Relaxed surfaces of MgY2O2Se2 (R-3m)

Miller indices refer to the conventional cell with roughly a = 3.9 Å, c = 29.5 Å. A slab's termination, or an adsorbate's site, needn't be the most stable one. Unless it was free, the lattice is the bulk crystal's, which may come from another functional.

A (01-15) slab (4 Mg, 8 O, 8 Se and 8 Y atoms), relaxed in r2SCAN+rVV10:
28
Lattice="3.8327 0 0 1.9163 11.3439 0 0 0 25.7903" pbc="T T F"
O 3.833 3.653 7.89
Se 3.833 0.31 8.193
Y 1.916 2.657 8.405
Se 1.916 7.822 8.507
Mg 3.833 9.826 8.584
Y 3.833 5.554 8.931
O 1.916 4.593 9.604
O 1.916 1.985 10.564
Y 3.833 0.954 11.194
Se 3.833 9.986 11.19
Mg 1.916 8.077 11.281
Y 1.916 3.94 11.737
Se 3.833 6.238 11.728
O 3.833 2.91 12.388
O 3.833 0.34 13.402
Se 1.916 8.357 14.062
Y 3.833 10.655 14.053
Mg 3.833 6.517 14.509
Y 3.833 2.297 14.596
Se 1.916 4.608 14.6
O 1.916 1.266 15.226
O 3.833 10.002 16.186
Y 1.916 9.041 16.859
Mg 1.916 4.768 17.207
Se 3.833 6.773 17.283
Y 1.916 0.593 17.385
Se 3.833 2.941 17.598
O 1.916 10.942 17.9

A (01-18) slab (10 Mg, 20 O, 20 Se and 20 Y atoms), relaxed in r2SCAN+rVV10:
70
Lattice="7.6653 0 0 0 13.2825 0 0 0 27.6742" pbc="T T F"
Se 1.992 2.157 7.746
Se 5.676 2.157 7.741
Mg 0.002 0.827 7.956
O 1.918 5.401 8.141
O 5.748 5.398 8.144
Y 0.002 4.265 8.427
Y 3.832 4.288 8.438
Y 1.908 6.943 9.601
Y 5.757 6.942 9.603
Se 3.834 9.213 9.656
Se 7.664 9.233 9.661
O 0.002 5.843 10.063
O 3.831 5.868 10.059
Mg 1.983 11.051 10.204
Mg 5.681 11.055 10.208
Se 0.001 12.88 10.166
Se 3.829 12.956 10.267
O 0.001 3.06 10.421
O 3.831 3.116 10.422
Y 1.949 1.946 10.777
Y 5.715 1.943 10.761
Y 0.003 4.71 11.966
Y 3.83 4.743 11.977
O 1.924 3.582 12.397
O 5.741 3.577 12.389
Se 1.912 6.977 12.477
Se 5.754 6.977 12.475
Mg 3.835 8.848 12.477
Mg 7.663 8.854 12.461
O 1.897 0.841 12.845
O 5.769 0.842 12.821
Se 1.905 10.732 12.765
Se 5.76 10.737 12.771
Y 0.001 13.004 13.305
Y 3.831 12.994 13.258
Y 1.918 2.512 14.417
Y 5.748 2.502 14.369
O 3.852 1.382 14.829
O 7.645 1.381 14.854
Se 3.844 4.774 14.91
Se 7.655 4.769 14.903
Mg 1.914 6.657 15.198
Mg 5.751 6.652 15.213
Se 3.837 8.529 15.198
Se 7.661 8.529 15.199
O 0.008 11.929 15.285
O 3.825 11.924 15.277
Y 1.919 10.763 15.697
Y 5.746 10.796 15.708
Y 0.034 0.28 16.913
Y 3.8 0.278 16.897
O 1.918 12.39 17.252
O 5.748 12.446 17.253
Se 1.92 2.55 17.407
Se 5.748 2.626 17.508
Mg 0.068 4.451 17.466
Mg 3.766 4.455 17.47
O 1.918 9.638 17.615
O 5.747 9.663 17.612
Se 1.915 6.292 18.018
Se 5.75 6.272 18.014
Y 3.841 8.563 18.073
Y 7.657 8.564 18.071
Y 1.917 11.218 19.236
Y 5.747 11.241 19.247
O 0.001 10.107 19.53
O 3.831 10.104 19.533
Mg 5.747 1.397 19.718
Se 0.073 0.067 19.933
Se 3.757 0.066 19.928
